Relaxed structures from a DFT study of these cases:
- Cu in place of one W atom in the top plane of the W(100) surface
- Cu in place of one W atom 1.5 Å below the W(100) surface
- Cu in place of one W atom 3.1 Å below the W(100) surface
- Cu in place of one W atom 4.6 Å below the W(100) surface

They can include metastable forms, forms that only their symmetry keeps from distorting, and reference structures, such as a clean host or a free molecule. Many lattices were held, and may come from another functional. Learned potentials proposed many of the starting structures, and made any amorphous part.

A slab (1 Cu and 55 W atoms), relaxed in rev-vdW-DF2 with the first 16 atoms held:
56
Lattice="8.9724 0 0 0 8.9724 0 0 0 23" pbc="T T F"
W 2.243 0 5.5
W 6.729 0 5.5
W 0 2.243 5.5
W 4.486 2.243 5.5
W 2.243 4.486 5.5
W 6.729 4.486 5.5
W 0 6.729 5.5
W 4.486 6.729 5.5
W 0 0 7.086
W 4.486 0 7.086
W 2.243 2.243 7.086
W 6.729 2.243 7.086
W 0 4.486 7.086
W 4.486 4.486 7.086
W 2.243 6.729 7.086
W 6.729 6.729 7.086
W 2.243 0 8.656
W 6.73 0 8.656
W 0 2.243 8.66
W 4.486 2.243 8.672
W 2.243 4.487 8.656
W 6.73 4.487 8.656
W 0 6.729 8.654
W 4.486 6.729 8.66
W 0 0.003 10.248
W 4.486 0.006 10.25
W 2.249 2.243 10.25
W 6.723 2.243 10.25
W 0 4.484 10.248
W 4.486 4.48 10.25
W 2.246 6.729 10.248
W 6.727 6.729 10.248
W 2.247 0.004 11.804
W 6.725 0.004 11.804
W 0 2.243 11.804
W 4.486 2.243 11.843
W 2.247 4.482 11.804
W 6.725 4.482 11.804
W 0 6.729 11.793
W 4.487 6.729 11.804
W 2.227 2.243 13.439
W 6.746 2.243 13.44
W 0 4.491 13.435
W 4.486 4.503 13.439
W 2.239 6.73 13.434
W 6.735 6.73 13.435
W 0 8.967 13.435
W 4.486 8.955 13.44
W 2.244 0.003 14.819
W 6.725 0.004 14.819
W 0.003 2.242 14.828
Cu 4.486 2.243 14.83
W 2.245 4.484 14.819
W 6.725 4.485 14.819
W 0.003 6.727 14.818
W 4.488 6.727 14.828

A slab (1 Cu and 55 W atoms), relaxed in rev-vdW-DF2 with the first 16 atoms held:
56
Lattice="8.9724 0 0 0 8.9724 0 0 0 23" pbc="T T F"
W 2.243 0 5.5
W 6.729 0 5.5
W 0 2.243 5.5
W 4.486 2.243 5.5
W 2.243 4.486 5.5
W 6.729 4.486 5.5
W 0 6.729 5.5
W 4.486 6.729 5.5
W 0 0 7.086
W 4.486 0 7.086
W 2.243 2.243 7.086
W 6.729 2.243 7.086
W 0 4.486 7.086
W 4.486 4.486 7.086
W 2.243 6.729 7.086
W 6.729 6.729 7.086
W 2.244 0.003 8.657
W 6.732 0 8.662
W 4.48 2.243 8.659
W 8.971 2.243 8.656
W 2.244 4.483 8.657
W 6.732 4.486 8.662
W 0.002 6.729 8.661
W 4.482 6.729 8.664
W 0.007 0.001 10.246
W 4.49 0.002 10.245
W 6.715 2.243 10.241
W 0.007 4.485 10.246
W 4.49 4.485 10.245
W 2.245 6.729 10.248
W 6.731 6.729 10.244
W 2.241 2.243 10.282
W 4.48 2.243 11.825
W 8.923 2.243 11.799
W 2.273 4.501 11.814
W 6.752 4.487 11.818
W 4.479 6.729 11.82
W 8.964 6.729 11.823
W 2.272 8.957 11.814
W 6.752 8.971 11.818
Cu 2.051 2.243 13.303
W 0.08 0.034 13.416
W 6.683 2.243 13.427
W 0.08 4.452 13.416
W 4.529 4.491 13.396
W 6.712 6.729 13.407
W 4.529 8.967 13.396
W 2.197 6.729 13.451
W 2.469 0.054 14.84
W 4.149 2.243 14.809
W 2.469 4.432 14.84
W 6.993 0.03 14.877
W 8.741 2.243 14.88
W 6.993 4.456 14.877
W 4.25 6.73 14.867
W 8.728 6.729 14.881

A slab (1 Cu and 55 W atoms), relaxed in rev-vdW-DF2 with the first 16 atoms held:
56
Lattice="8.9724 0 0 0 8.9724 0 0 0 23" pbc="T T F"
W 2.243 0 5.5
W 6.729 0 5.5
W 0 2.243 5.5
W 4.486 2.243 5.5
W 2.243 4.486 5.5
W 6.729 4.486 5.5
W 0 6.729 5.5
W 4.486 6.729 5.5
W 0 0 7.086
W 4.486 0 7.086
W 2.243 2.243 7.086
W 6.729 2.243 7.086
W 0 4.486 7.086
W 4.486 4.486 7.086
W 2.243 6.729 7.086
W 6.729 6.729 7.086
W 2.243 0.002 8.661
W 6.729 0.001 8.658
W 0.004 2.243 8.654
W 4.483 2.243 8.654
W 2.243 4.484 8.661
W 6.729 4.485 8.658
W 0 6.729 8.655
W 4.486 6.729 8.655
W 0.003 0 10.25
W 4.484 0 10.25
W 6.729 2.243 10.24
W 0.003 4.487 10.25
W 4.484 4.487 10.25
W 2.243 6.729 10.247
W 6.729 6.729 10.248
W 2.243 2.243 10.27
W 4.534 2.243 11.806
W 8.925 2.243 11.806
W 2.243 4.533 11.824
W 6.729 4.501 11.807
W 4.491 6.729 11.8
W 8.968 6.729 11.8
W 2.243 8.926 11.824
W 6.729 8.958 11.807
Cu 2.243 2.243 13.012
W 4.487 4.511 13.424
W 8.971 4.511 13.424
W 4.487 8.947 13.424
W 8.971 8.947 13.424
W 6.729 2.243 13.457
W 2.243 6.729 13.493
W 6.729 6.729 13.459
W 6.729 0.07 14.827
W 2.243 0.503 14.846
W 0.232 2.244 14.8
W 4.254 2.244 14.8
W 2.243 3.984 14.846
W 6.729 4.415 14.827
W 0.045 6.73 14.836
W 4.441 6.73 14.836

A slab (1 Cu and 55 W atoms), relaxed in rev-vdW-DF2 with the first 16 atoms held:
56
Lattice="8.9724 0 0 0 8.9724 0 0 0 23" pbc="T T F"
W 2.243 0 5.5
W 6.729 0 5.5
W 0 2.243 5.5
W 4.486 2.243 5.5
W 2.243 4.486 5.5
W 6.729 4.486 5.5
W 0 6.729 5.5
W 4.486 6.729 5.5
W 0 0 7.086
W 4.486 0 7.086
W 2.243 2.243 7.086
W 6.729 2.243 7.086
W 0 4.486 7.086
W 4.486 4.486 7.086
W 2.243 6.729 7.086
W 6.729 6.729 7.086
W 2.245 0 8.661
W 6.728 0 8.659
W 0.003 2.248 8.657
W 4.48 2.247 8.658
W 2.245 4.486 8.699
W 6.735 4.486 8.662
W 0.003 6.724 8.657
W 4.48 6.725 8.658
W 4.487 0 10.242
W 8.969 0 10.239
W 2.238 2.237 10.245
W 6.728 2.24 10.245
W 4.503 4.486 10.239
W 2.238 6.736 10.245
W 6.728 6.732 10.245
W 8.968 4.486 10.252
W 2.257 0 11.804
W 6.742 0 11.81
W 8.965 2.247 11.806
W 4.457 2.268 11.805
Cu 2.302 4.486 11.753
W 6.752 4.486 11.811
W 4.457 6.705 11.805
W 8.965 6.725 11.806
W 0.045 0 13.4
W 4.522 0 13.404
W 2.202 2.254 13.406
W 6.695 2.252 13.42
W 0.072 4.486 13.414
W 4.538 4.486 13.421
W 2.202 6.718 13.405
W 6.696 6.72 13.42
W 2.464 4.486 14.831
W 4.256 2.226 14.852
W 8.741 2.196 14.879
W 7.028 4.485 14.881
W 4.257 6.747 14.852
W 8.742 6.777 14.879
W 2.489 8.971 14.874
W 6.985 8.971 14.89

A slab (1 Cu and 55 W atoms), relaxed in rev-vdW-DF2 with the first 16 atoms held:
56
Lattice="8.9724 0 0 0 8.9724 0 0 0 23" pbc="T T F"
W 2.243 0 5.5
W 6.729 0 5.5
W 0 2.243 5.5
W 4.486 2.243 5.5
W 2.243 4.486 5.5
W 6.729 4.486 5.5
W 0 6.729 5.5
W 4.486 6.729 5.5
W 0 0 7.086
W 4.486 0 7.086
W 2.243 2.243 7.086
W 6.729 2.243 7.086
W 0 4.486 7.086
W 4.486 4.486 7.086
W 2.243 6.729 7.086
W 6.729 6.729 7.086
W 2.245 0.001 8.647
W 2.245 4.485 8.647
W 8.969 6.729 8.646
W 6.731 0.001 8.659
W 4.485 2.243 8.658
W 8.967 2.243 8.659
W 6.731 4.485 8.659
W 4.485 6.729 8.65
W 2.244 2.243 10.242
W 6.728 2.243 10.242
W 0.024 4.508 10.237
W 4.469 4.504 10.238
Cu 2.223 6.729 10.221
W 6.724 6.729 10.238
W 0.024 8.951 10.237
W 4.469 8.954 10.238
W 2.261 0.006 11.807
W 6.742 0.002 11.808
W 4.47 2.243 11.811
W 8.953 2.243 11.802
W 2.261 4.48 11.807
W 6.741 4.484 11.808
W 4.46 6.729 11.814
W 8.948 6.729 11.806
W 2.204 6.729 13.343
W 0.043 0.001 13.4
W 4.525 0 13.407
W 2.193 2.243 13.414
W 6.693 2.243 13.41
W 0.043 4.485 13.4
W 4.524 4.486 13.407
W 6.692 6.729 13.399
W 4.228 2.243 14.873
W 8.737 2.243 14.87
W 2.485 4.522 14.88
W 6.979 4.512 14.872
W 4.197 6.729 14.887
W 8.732 6.729 14.876
W 2.485 8.936 14.88
W 6.98 8.947 14.873
